Relaxed crystal structures

Rb2TlScBr6 (Fm-3m), relaxed in r2SCAN+rVV10:
{"group": "Fm-3m", "cell": {"a": 11.433}, "sites": [["Rb", "8c", 0.25, 0.25, 0.25], ["Tl", "4a", 0, 0, 0], ["Sc", "4b", 0.5, 0.5, 0.5], ["Br", "24e", 0.27, 0, 0]]}

Rb2KScF6 (Fm-3m), relaxed in r2SCAN+rVV10:
{"group": "Fm-3m", "cell": {"a": 8.959}, "sites": [["Rb", "8c", 0.25, 0.25, 0.25], ["K", "4a", 0, 0, 0], ["Sc", "4b", 0.5, 0.5, 0.5], ["F", "24e", 0.2762, 0, 0]]}

RbTl2ScF6 (Fm-3m), relaxed in r2SCAN+rVV10:
{"group": "Fm-3m", "cell": {"a": 9.154}, "sites": [["Tl", "8c", 0.25, 0.25, 0.25], ["Rb", "4a", 0, 0, 0], ["Sc", "4b", 0.5, 0.5, 0.5], ["F", "24e", 0.2814, 0, 0]]}

RbLu2ScO5 (P-6m2), relaxed in r2SCAN+rVV10:
{"group": "P-6m2", "cell": {"a": 3.452, "c": 12.581}, "sites": [["Sc", "1a", 0, 0, 0], ["O", "1c", "1/3", "2/3", 0], ["O", "2g", 0, 0, 0.1649], ["Lu", "2h", "1/3", "2/3", 0.2457], ["O", "2i", "2/3", "1/3", 0.3342], ["Rb", "1b", 0, 0, 0.5]]}

RbLu2ScO5 (P-6m2), relaxed in r2SCAN+rVV10:
{"group": "P-6m2", "cell": {"a": 3.426, "c": 12.787}, "sites": [["Sc", "1a", 0, 0, 0], ["O", "1e", "2/3", "1/3", 0], ["O", "2g", 0, 0, 0.1659], ["Lu", "2h", "1/3", "2/3", 0.2491], ["O", "2i", "2/3", "1/3", 0.3365], ["Rb", "1b", 0, 0, 0.5]]}

RbScHf2O6 (P-3m1), relaxed in r2SCAN+rVV10:
{"group": "P-3m1", "cell": {"a": 3.453, "c": 12.287}, "sites": [["Sc", "1a", 0, 0, 0], ["O", "2d", "1/3", "2/3", 0.0707], ["O", "2c", 0, 0, 0.1953], ["Hf", "2d", "1/3", "2/3", 0.2372], ["O", "2d", "2/3", "1/3", 0.3324], ["Rb", "1b", 0, 0, 0.5]]}

RbLu2ScO5 (R3m), relaxed in r2SCAN+rVV10:
{"group": "R3m", "cell": {"a": 3.434, "c": 36.782}, "sites": [["Rb", "3a", 0, 0, 0], ["O", "3a", 0, 0, 0.721], ["Lu", "3a", 0, 0, 0.4195], ["O", "3a", 0, 0, 0.1119], ["O", "3a", 0, 0, 0.4951], ["Sc", "3a", 0, 0, 0.1673], ["O", "3a", 0, 0, 0.8809], ["Lu", "3a", 0, 0, 0.5781], ["O", "3a", 0, 0, 0.2737]]}

RbLu3O5 (R3m), relaxed in r2SCAN+rVV10:
{"group": "R3m", "cell": {"a": 3.497, "c": 36.941}, "sites": [["Rb", "3a", 0, 0, 0], ["O", "3a", 0, 0, 0.7183], ["Lu", "3a", 0, 0, 0.4174], ["O", "3a", 0, 0, 0.1077], ["O", "3a", 0, 0, 0.4899], ["Lu", "3a", 0, 0, 0.1662], ["O", "3a", 0, 0, 0.8797], ["Lu", "3a", 0, 0, 0.5778], ["O", "3a", 0, 0, 0.2713]]}

RbScHf2O6 (P3m1), relaxed in r2SCAN+rVV10:
{"group": "P3m1", "cell": {"a": 3.443, "c": 12.362}, "sites": [["Rb", "1a", 0, 0, 0], ["O", "1c", "2/3", "1/3", 0.1792], ["Hf", "1b", "1/3", "2/3", 0.2694], ["O", "1a", 0, 0, 0.3155], ["O", "1b", "1/3", "2/3", 0.4393], ["Hf", "1a", 0, 0, 0.5202], ["O", "1c", "2/3", "1/3", 0.5671], ["O", "1a", 0, 0, 0.6887], ["Sc", "1c", "2/3", "1/3", 0.753], ["O", "1b", "1/3", "2/3", 0.8425]]}

RbLu2ScO5 (C2/m), relaxed in r2SCAN+rVV10:
{"group": "C2/m", "cell": {"a": 17.196, "b": 3.259, "c": 11.231, "beta": 118.69}, "sites": [["Rb", "4i", 0.2444, 0, 0.1862], ["Sc", "4i", 0.4636, 0, 0.218], ["Lu", "2a", 0, 0, 0], ["Lu", "2c", 0, 0, 0.5], ["Lu", "4i", 0.8425, 0, 0.5851], ["O", "4i", 0.7253, 0, 0.3816], ["O", "4i", 0.4297, 0, 0.55], ["O", "4i", 0.9103, 0, 0.2763], ["O", "4i", 0.4154, 0, 0.0143], ["O", "4i", 0.9541, 0, 0.7834]]}

RbLu2ScO5 (P3m1), relaxed in r2SCAN+rVV10:
{"group": "P3m1", "cell": {"a": 3.442, "c": 12.676}, "sites": [["Rb", "1a", 0, 0, 0], ["O", "1c", "2/3", "1/3", 0.1617], ["Lu", "1b", "1/3", "2/3", 0.2515], ["O", "1a", 0, 0, 0.33], ["Sc", "1a", 0, 0, 0.4941], ["O", "1b", "1/3", "2/3", 0.4891], ["O", "1a", 0, 0, 0.6603], ["Lu", "1c", "2/3", "1/3", 0.7454], ["O", "1b", "1/3", "2/3", 0.8314]]}
